Relaxed structures: Fd-3m Si(110) on I-42d AgAlTe2(101)

6 cells of Si(110) on 3 of AgAlTe2(101), with [1-14] along [1-3-1]; the film is strained by +2.2% and +1.1% in the plane and −0.8% along its normal. The learned potential PET-MAD placed the film on the substrate, for up to three pairs of terminations. DFT then relaxed up to 6 Å on each side of the interface, with the rest of the substrate held and the rest of the film rigid, and the same atoms of each slab alone.

The interface (Ag24Al24H12Si144Te48), relaxed in r2SCAN+rVV10:
252
Lattice="9.5066 6.7986 0 -9.5066 6.7986 0 0 0 60.48" pbc="T T F"
Te -2.223 3.923 7.834
Te 4.115 3.923 7.834
Te 0.946 10.721 7.834
Ag -0.236 2.425 8.652
Ag -3.405 9.223 8.652
Ag 2.933 9.223 8.652
Ag -6.717 5.281 9.304
Ag -0.379 5.281 9.304
Ag 5.958 5.281 9.304
Te -7.758 7.901 9.764
Te -1.42 7.901 9.764
Te 4.918 7.901 9.764
Al -3.079 3.264 10.181
Al 3.259 3.264 10.181
Al 0.09 10.063 10.181
Te -4.579 5.293 11.004
Te 1.759 5.293 11.004
Te -1.41 12.092 11.004
Al 0.016 0.611 11.683
Al -3.153 7.41 11.683
Al 3.185 7.41 11.683
Te -1.575 2.606 12.254
Te -4.743 9.405 12.254
Te 1.594 9.405 12.254
Ag -6.338 4.735 13.086
Ag 0 4.735 13.086
Ag 6.338 4.735 13.086
Te -8.051 6.804 13.787
Te -1.713 6.804 13.787
Te 4.625 6.804 13.787
Ag -6.338 8.873 14.487
Ag 0 8.873 14.487
Ag 6.338 8.873 14.487
Te -4.753 4.203 15.302
Te 1.584 4.203 15.302
Te -1.584 11.002 15.302
Al -3.169 6.212 15.889
Al 3.169 6.212 15.889
Al 0 13.011 15.889
Te -1.456 1.482 16.59
Te -4.625 8.281 16.59
Te 1.713 8.281 16.59
Al 0 3.551 17.291
Al -3.169 10.35 17.291
Al 3.169 10.35 17.291
Te -1.584 5.56 17.878
Te 4.753 5.56 17.878
Te 1.584 12.359 17.878
Ag -6.338 7.689 18.693
Ag 0 7.689 18.693
Ag 6.338 7.689 18.693
Te 1.456 2.959 19.394
Te -1.713 9.758 19.394
Te 4.625 9.758 19.394
Ag -3.169 5.028 20.095
Ag 3.169 5.028 20.095
Ag 0 11.827 20.095
Te -4.753 7.157 20.909
Te 1.584 7.157 20.909
Te 7.922 7.157 20.909
Al 0 2.368 21.496
Al -3.169 9.166 21.496
Al 3.169 9.166 21.496
Te -1.456 4.436 22.197
Te 4.882 4.436 22.197
Te 1.713 11.235 22.197
Al -6.338 6.505 22.898
Al 0 6.505 22.898
Al 6.338 6.505 22.898
Te 1.584 1.716 23.485
Te -1.584 8.514 23.485
Te 4.753 8.514 23.485
Ag 3.042 4.05 24.249
Ag -0.179 10.794 24.197
Ag -3.088 3.769 24.33
Te -4.784 5.892 24.943
Te 7.748 6.073 25.045
Te 1.144 5.839 25.063
Ag 3.247 7.501 25.588
Ag -3.32 8.171 25.588
Ag 0.172 1.282 25.896
Te 1.691 9.854 26.045
Te 4.46 3.212 26.619
Te -1.429 3.538 26.573
Al -6.321 5.032 26.847
Al 6.295 5.006 26.979
Te -7.566 7.054 27.894
Te 5.022 7.115 27.948
Te -1.75 8.009 28.282
Al 0.403 9.659 28.251
Al -2.693 2.27 28.451
Al -0.926 5.424 28.492
Te 1.644 5.509 28.502
Te -1.085 11.917 28.558
Te 4.402 10.422 28.739
Al -5.852 9.376 29.162
Si -1.165 2.398 30.424
Si 1.34 2.434 30.415
Si 4.935 4.349 30.513
Si 4.34 6.656 30.534
Si -5.149 7.223 30.486
Si 1.106 9.043 30.509
Si -1.913 4.659 30.589
Si 1.98 6.839 30.589
Si -7.492 6.994 30.592
Si -4.256 5.007 30.667
Si -1.253 8.928 30.745
Si -2.214 11.092 30.694
Si 7.579 7.984 32.325
Si 5.206 8.063 32.277
Si 1.11 12.442 32.317
Si 1.984 10.246 32.353
Si 4.369 10.348 32.356
Si -1.264 12.474 32.385
Si 1.937 3.453 32.468
Si -1.154 5.703 32.525
Si 1.208 5.708 32.503
Si 4.307 3.462 32.582
Si -2.095 7.857 32.592
Si -4.443 8.018 32.564
Si -1.211 2.274 34.318
Si 1.149 2.287 34.346
Si -4.375 4.571 34.347
Si -7.59 6.82 34.283
Si 4.377 6.913 34.271
Si -1.185 9.141 34.35
Si 1.196 9.127 34.307
Si -2.002 11.384 34.346
Si -1.996 4.523 34.365
Si 5.139 4.654 34.388
Si -5.22 6.799 34.383
Si 2.001 6.888 34.36
Si 4.336 3.44 36.247
Si 1.964 3.456 36.246
Si -1.205 5.723 36.246
Si 1.168 5.706 36.247
Si -4.374 7.989 36.246
Si -2.001 7.973 36.247
Si 5.133 7.989 36.246
Si 7.505 7.973 36.247
Si 4.337 10.239 36.247
Si 1.964 10.255 36.246
Si -1.205 12.521 36.246
Si 1.168 12.505 36.247
Si -1.205 2.323 38.15
Si 1.168 2.307 38.151
Si -4.374 4.59 38.15
Si -2.001 4.573 38.151
Si 5.133 4.589 38.15
Si -5.17 6.839 38.151
Si 4.336 6.839 38.151
Si -7.543 6.856 38.15
Si 1.964 6.856 38.15
Si -1.205 9.122 38.15
Si 1.168 9.106 38.151
Si -2.001 11.372 38.151
Si 4.336 3.44 40.056
Si 1.964 3.456 40.055
Si -1.205 5.723 40.055
Si 1.168 5.706 40.056
Si -4.374 7.989 40.055
Si -2.001 7.973 40.056
Si 5.133 7.989 40.055
Si 7.505 7.973 40.056
Si 4.337 10.239 40.056
Si 1.964 10.255 40.055
Si -1.205 12.521 40.055
Si 1.168 12.505 40.056
Si -1.205 2.323 41.96
Si 1.168 2.307 41.961
Si -4.374 4.59 41.96
Si -2.001 4.573 41.961
Si 5.133 4.589 41.96
Si -5.17 6.839 41.961
Si 4.336 6.839 41.961
Si -7.543 6.856 41.96
Si 1.964 6.856 41.96
Si -1.205 9.122 41.96
Si 1.168 9.106 41.961
Si -2.001 11.372 41.961
Si 4.336 3.44 43.866
Si 1.964 3.456 43.865
Si -1.205 5.723 43.865
Si 1.168 5.706 43.866
Si -4.374 7.989 43.865
Si -2.001 7.973 43.866
Si 5.133 7.989 43.865
Si 7.505 7.973 43.866
Si 4.337 10.239 43.866
Si 1.964 10.255 43.865
Si -1.205 12.521 43.865
Si 1.168 12.505 43.866
Si -1.205 2.323 45.769
Si 1.168 2.307 45.77
Si -4.374 4.59 45.769
Si -2.001 4.573 45.77
Si 5.133 4.589 45.769
Si -5.17 6.839 45.77
Si 4.336 6.839 45.77
Si -7.543 6.856 45.769
Si 1.964 6.856 45.769
Si -1.205 9.122 45.769
Si 1.168 9.106 45.77
Si -2.001 11.372 45.77
Si 4.335 3.444 47.669
Si 1.963 3.463 47.666
Si -1.206 5.729 47.666
Si 1.166 5.71 47.669
Si -4.375 7.996 47.666
Si -2.003 7.976 47.669
Si 5.132 7.996 47.666
Si 7.504 7.976 47.669
Si 4.335 10.242 47.669
Si 1.963 10.262 47.666
Si -1.206 12.528 47.666
Si 1.166 12.508 47.669
Si -1.203 2.338 49.561
Si 1.163 2.313 49.564
Si -4.372 4.605 49.561
Si -2.006 4.579 49.564
Si 5.135 4.605 49.561
Si -5.175 6.845 49.564
Si 4.332 6.845 49.564
Si -7.541 6.871 49.561
Si 1.966 6.871 49.561
Si -1.203 9.137 49.561
Si 1.163 9.111 49.564
Si -2.006 11.377 49.564
Si 4.328 3.435 51.431
Si 1.974 3.486 51.429
Si 1.159 5.701 51.431
Si -1.195 5.753 51.429
Si -4.364 8.019 51.429
Si -2.01 7.967 51.431
Si 5.143 8.019 51.429
Si 7.497 7.967 51.431
Si 4.328 10.234 51.431
Si 1.974 10.285 51.429
Si 1.159 12.5 51.431
Si -1.195 12.551 51.429
H -1.522 1.842 52.673
H 1.486 2.814 52.672
H -4.691 4.108 52.673
H 4.816 4.108 52.673
H -1.683 5.081 52.672
H -7.86 6.375 52.673
H 1.647 6.375 52.673
H -4.852 7.347 52.672
H 4.654 7.347 52.672
H -1.522 8.641 52.673
H 1.486 9.613 52.672
H -1.683 11.879 52.672

The strained slab of Fd-3m Si(110) alone (H12Si144), relaxed in r2SCAN+rVV10:
156
Lattice="9.5066 6.7986 0 -9.5066 6.7986 0 0 0 35.84" pbc="T T F"
Si 1.239 2.369 6.791
Si -1.93 4.635 6.792
Si -5.099 6.902 6.792
Si 4.408 6.901 6.791
Si 1.239 9.167 6.791
Si -1.93 11.433 6.791
Si -0.986 2.598 7.448
Si -4.154 4.865 7.449
Si 5.352 4.864 7.448
Si -7.323 7.131 7.449
Si 2.183 7.13 7.448
Si -0.985 9.396 7.448
Si 1.949 3.426 8.786
Si 4.297 3.37 8.83
Si 1.128 5.636 8.83
Si -1.22 5.692 8.787
Si -2.04 7.902 8.83
Si 7.466 7.902 8.83
Si -4.389 7.958 8.787
Si 5.117 7.958 8.787
Si 1.948 10.224 8.786
Si 4.297 10.169 8.831
Si 1.129 12.435 8.83
Si -1.22 12.49 8.787
Si -1.197 2.323 10.715
Si 1.175 2.307 10.71
Si -4.365 4.59 10.716
Si -1.992 4.572 10.711
Si 5.141 4.59 10.716
Si -5.163 6.838 10.711
Si 4.344 6.839 10.711
Si -7.536 6.857 10.716
Si 1.971 6.856 10.715
Si -1.197 9.122 10.716
Si 1.176 9.105 10.711
Si -1.993 11.371 10.711
Si 1.967 3.448 12.623
Si 4.339 3.431 12.625
Si -1.202 5.714 12.623
Si 1.171 5.698 12.625
Si -4.371 7.98 12.623
Si -1.998 7.964 12.625
Si 5.136 7.98 12.623
Si 7.508 7.964 12.625
Si 1.967 10.246 12.623
Si 4.339 10.23 12.625
Si -1.202 12.513 12.623
Si 1.171 12.496 12.625
Si -1.202 2.315 14.528
Si 1.171 2.298 14.529
Si -4.371 4.581 14.528
Si -1.998 4.564 14.529
Si 5.136 4.581 14.528
Si -7.54 6.847 14.528
Si -5.167 6.831 14.529
Si 1.967 6.847 14.528
Si 4.339 6.831 14.529
Si -1.202 9.113 14.528
Si 1.17 9.097 14.529
Si -1.998 11.363 14.529
Si 1.967 3.448 16.433
Si 4.339 3.431 16.434
Si -1.202 5.714 16.433
Si 1.171 5.698 16.434
Si -4.371 7.98 16.433
Si -1.998 7.964 16.434
Si 5.136 7.98 16.433
Si 7.508 7.964 16.434
Si 1.967 10.246 16.433
Si 4.339 10.23 16.434
Si -1.202 12.513 16.433
Si 1.171 12.496 16.434
Si -1.202 2.315 18.338
Si 1.171 2.298 18.339
Si -4.371 4.581 18.338
Si -1.998 4.564 18.339
Si 5.136 4.581 18.338
Si -7.54 6.847 18.338
Si -5.167 6.831 18.339
Si 1.967 6.847 18.338
Si 4.339 6.831 18.339
Si -1.202 9.113 18.338
Si 1.17 9.097 18.339
Si -1.998 11.363 18.339
Si 1.967 3.448 20.242
Si 4.339 3.431 20.243
Si -1.202 5.714 20.242
Si 1.171 5.698 20.243
Si -4.371 7.98 20.242
Si -1.998 7.964 20.243
Si 5.136 7.98 20.242
Si 7.508 7.964 20.243
Si 1.967 10.246 20.242
Si 4.339 10.23 20.243
Si -1.202 12.513 20.242
Si 1.171 12.496 20.243
Si -1.202 2.315 22.147
Si 1.171 2.298 22.148
Si -4.371 4.581 22.147
Si -1.998 4.564 22.148
Si 5.136 4.581 22.147
Si -7.54 6.847 22.147
Si -5.167 6.831 22.148
Si 1.967 6.847 22.147
Si 4.339 6.831 22.148
Si -1.202 9.113 22.147
Si 1.17 9.097 22.148
Si -1.998 11.363 22.148
Si 4.338 3.435 24.047
Si 1.966 3.454 24.043
Si -1.203 5.721 24.043
Si 1.169 5.701 24.047
Si -4.372 7.987 24.043
Si -2 7.967 24.047
Si 5.135 7.987 24.043
Si 7.507 7.967 24.047
Si 4.338 10.233 24.047
Si 1.966 10.253 24.043
Si -1.203 12.519 24.043
Si 1.169 12.5 24.047
Si -1.2 2.33 25.939
Si 1.166 2.304 25.942
Si -4.369 4.596 25.939
Si -2.003 4.57 25.942
Si 5.137 4.596 25.939
Si -5.172 6.836 25.942
Si 4.335 6.836 25.942
Si -7.538 6.862 25.939
Si 1.969 6.862 25.939
Si -1.2 9.128 25.939
Si 1.166 9.103 25.942
Si -2.003 11.369 25.942
Si 4.331 3.426 27.809
Si 1.977 3.478 27.807
Si -1.192 5.744 27.807
Si 1.162 5.692 27.809
Si -4.361 8.01 27.807
Si -2.007 7.959 27.809
Si 5.146 8.01 27.807
Si 7.5 7.959 27.809
Si 4.331 10.225 27.809
Si 1.977 10.276 27.807
Si -1.192 12.543 27.807
Si 1.162 12.491 27.809
H 1.488 2.806 29.05
H -1.68 5.072 29.05
H -4.849 7.338 29.05
H 4.657 7.338 29.05
H 1.489 9.604 29.05
H -1.68 11.871 29.05
H -1.519 1.834 29.051
H -4.688 4.1 29.051
H 4.819 4.1 29.051
H -7.857 6.366 29.051
H 1.65 6.366 29.051
H -1.519 8.632 29.051

The interface (Ag24Al24H12Si144Te48), relaxed in r2SCAN+rVV10:
252
Lattice="9.5066 6.7986 0 -9.5066 6.7986 0 0 0 60.48" pbc="T T F"
Te -7.851 7.977 7.797
Te -1.513 7.977 7.797
Te 4.825 7.977 7.797
Te -4.704 5.383 8.755
Te 1.634 5.383 8.755
Te -1.535 12.182 8.755
Al -3.585 3.091 9.048
Al 2.753 3.091 9.048
Al -0.416 9.89 9.048
Al 0.004 0.51 9.673
Al -3.165 7.308 9.673
Al 3.173 7.308 9.673
Te -1.454 2.64 10.403
Te -4.623 9.439 10.403
Te 1.715 9.439 10.403
Ag -6.191 4.862 11.051
Ag 0.147 4.862 11.051
Ag 6.484 4.862 11.051
Te -8.073 6.777 11.823
Te -1.735 6.777 11.823
Te 4.602 6.777 11.823
Ag -6.358 8.859 12.502
Ag -0.02 8.859 12.502
Ag 6.318 8.859 12.502
Te -4.753 4.203 13.344
Te 1.584 4.203 13.344
Te -1.584 11.002 13.344
Al -3.169 6.212 13.932
Al 3.169 6.212 13.932
Al 0 13.011 13.932
Te -1.456 1.482 14.632
Te -4.625 8.281 14.632
Te 1.713 8.281 14.632
Al 0 3.551 15.333
Al -3.169 10.35 15.333
Al 3.169 10.35 15.333
Te -1.584 5.56 15.921
Te 4.753 5.56 15.921
Te 1.584 12.359 15.921
Ag -6.338 7.689 16.735
Ag 0 7.689 16.735
Ag 6.338 7.689 16.735
Te 1.456 2.959 17.436
Te -1.713 9.758 17.436
Te 4.625 9.758 17.436
Ag -3.169 5.028 18.137
Ag 3.169 5.028 18.137
Ag 0 11.827 18.137
Te -4.753 7.157 18.952
Te 1.584 7.157 18.952
Te 7.922 7.157 18.952
Al 0 2.368 19.539
Al -3.169 9.166 19.539
Al 3.169 9.166 19.539
Te -1.456 4.436 20.24
Te 4.882 4.436 20.24
Te 1.713 11.235 20.24
Al -6.338 6.505 20.941
Al 0 6.505 20.941
Al 6.338 6.505 20.941
Te 1.584 1.716 21.528
Te -1.584 8.514 21.528
Te 4.753 8.514 21.528
Ag -3.169 3.845 22.342
Ag 3.169 3.845 22.342
Ag 0 10.643 22.342
Te -4.882 5.913 23.043
Te 1.456 5.913 23.043
Te 7.794 5.913 23.043
Ag 0 1.184 23.744
Ag -3.169 7.982 23.744
Ag 3.169 7.982 23.744
Te -1.55 3.332 24.508
Te 1.535 10.048 24.562
Te -4.686 10.159 24.553
Al -6.453 5.336 25.052
Al 0.061 5.281 25.201
Al 6.396 5.389 25.208
Te -7.869 7.395 25.846
Te -1.577 7.233 25.862
Te 4.969 7.46 26.075
Al 3.218 2.657 26.502
Al -3.121 2.844 26.535
Al -0.122 9.295 26.49
Te -4.805 4.822 26.988
Te -1.479 11.448 27.132
Te 1.786 4.731 27.166
Ag 0.82 12.906 28.237
Te 1.546 8.399 28.305
Ag -2.82 6.512 28.361
Te -1.563 3.613 28.551
Ag 1.006 2.29 28.728
Te -5.481 8.31 28.73
Ag 2.769 10.808 28.817
Ag 4.409 7.383 28.904
Ag 6.456 5.43 29.35
Si 3.89 5.418 30.4
Si -1.879 7.575 30.351
Si 0.481 7.495 30.475
Si 4.529 9.566 30.494
Si 0.48 0.673 30.585
Si 7.641 7.284 30.618
Si -4.881 9.96 30.571
Si 1.402 12.093 30.617
Si -2.64 2.722 30.677
Si 1.556 5.394 30.681
Si -2.549 9.831 30.671
Si -5.84 4.927 31.011
Si -2.488 6.412 32.348
Si 1.393 1.855 32.401
Si -1.765 4.111 32.385
Si 0.606 4.09 32.403
Si -4.834 6.464 32.413
Si 1.388 8.606 32.408
Si -5.738 8.676 32.411
Si 0.574 10.847 32.421
Si 4.542 6.322 32.507
Si 3.754 8.567 32.471
Si 6.916 6.317 32.591
Si -1.77 10.908 32.561
Si 0.618 0.689 34.33
Si -2.559 2.983 34.333
Si -5.718 5.235 34.308
Si 1.387 5.241 34.349
Si -1.763 7.472 34.336
Si 0.6 7.484 34.338
Si 4.564 9.766 34.339
Si 1.406 12.021 34.314
Si 3.747 5.193 34.381
Si 7.748 7.535 34.395
Si -2.577 9.699 34.394
Si -4.946 9.759 34.356
Si 1.4 1.833 36.256
Si -1.769 4.099 36.256
Si 0.603 4.083 36.257
Si -2.565 6.349 36.257
Si 6.941 6.349 36.257
Si -4.938 6.366 36.256
Si 4.569 6.366 36.256
Si -5.734 8.616 36.257
Si 1.4 8.632 36.256
Si 3.772 8.616 36.257
Si -1.769 10.898 36.256
Si 0.603 10.882 36.257
Si 0.603 0.684 38.162
Si -2.566 2.95 38.162
Si -5.734 5.216 38.162
Si 1.4 5.232 38.161
Si 3.772 5.216 38.162
Si -1.769 7.499 38.161
Si 0.603 7.482 38.162
Si 7.737 7.499 38.161
Si -2.566 9.749 38.162
Si -4.938 9.765 38.161
Si 4.569 9.765 38.161
Si 1.4 12.031 38.161
Si 1.4 1.833 40.065
Si -1.769 4.099 40.065
Si 0.603 4.083 40.066
Si -2.565 6.349 40.066
Si 6.941 6.349 40.066
Si -4.938 6.366 40.065
Si 4.569 6.366 40.065
Si -5.734 8.616 40.066
Si 1.4 8.632 40.065
Si 3.772 8.616 40.066
Si -1.769 10.898 40.065
Si 0.603 10.882 40.066
Si 0.603 0.684 41.971
Si -2.566 2.95 41.971
Si -5.734 5.216 41.971
Si 1.4 5.232 41.97
Si 3.772 5.216 41.971
Si -1.769 7.499 41.97
Si 0.603 7.482 41.971
Si 7.737 7.499 41.97
Si -2.566 9.749 41.971
Si -4.938 9.765 41.97
Si 4.569 9.765 41.97
Si 1.4 12.031 41.97
Si 1.4 1.833 43.875
Si -1.769 4.099 43.875
Si 0.603 4.083 43.876
Si -2.565 6.349 43.876
Si 6.941 6.349 43.876
Si -4.938 6.366 43.875
Si 4.569 6.366 43.875
Si -5.734 8.616 43.876
Si 1.4 8.632 43.875
Si 3.772 8.616 43.876
Si -1.769 10.898 43.875
Si 0.603 10.882 43.876
Si 0.603 0.684 45.78
Si -2.566 2.95 45.78
Si -5.734 5.216 45.78
Si 1.4 5.232 45.779
Si 3.772 5.216 45.78
Si -1.769 7.499 45.779
Si 0.603 7.482 45.78
Si 7.737 7.499 45.779
Si -2.566 9.749 45.78
Si -4.938 9.765 45.779
Si 4.569 9.765 45.779
Si 1.4 12.031 45.779
Si 1.399 1.84 47.676
Si -1.77 4.106 47.676
Si 0.602 4.087 47.679
Si -4.939 6.372 47.676
Si -2.567 6.353 47.679
Si 4.568 6.372 47.676
Si 6.94 6.353 47.679
Si -5.736 8.619 47.679
Si 1.399 8.639 47.676
Si 3.771 8.619 47.679
Si -1.77 10.905 47.676
Si 0.602 10.885 47.679
Si 0.599 0.69 49.574
Si -2.57 2.956 49.574
Si -5.739 5.222 49.574
Si 1.402 5.248 49.571
Si 3.767 5.222 49.574
Si -1.767 7.514 49.571
Si 0.599 7.488 49.574
Si 7.739 7.514 49.571
Si -4.936 9.78 49.571
Si -2.57 9.754 49.574
Si 4.57 9.78 49.571
Si 1.401 12.046 49.571
Si 1.41 1.863 51.439
Si -1.759 4.129 51.439
Si 0.595 4.078 51.441
Si -2.574 6.344 51.441
Si 6.932 6.344 51.441
Si -4.928 6.396 51.439
Si 4.579 6.396 51.439
Si -5.743 8.61 51.441
Si 3.764 8.61 51.441
Si 1.41 8.662 51.439
Si -1.759 10.928 51.439
Si 0.595 10.877 51.441
H 0.921 1.191 52.682
H -2.247 3.458 52.682
H 1.083 4.751 52.683
H -5.416 5.724 52.682
H 4.09 5.724 52.682
H -2.086 7.018 52.683
H 7.42 7.018 52.683
H 0.921 7.99 52.682
H -5.255 9.284 52.683
H 4.252 9.284 52.683
H -2.247 10.256 52.682
H 1.083 11.55 52.683
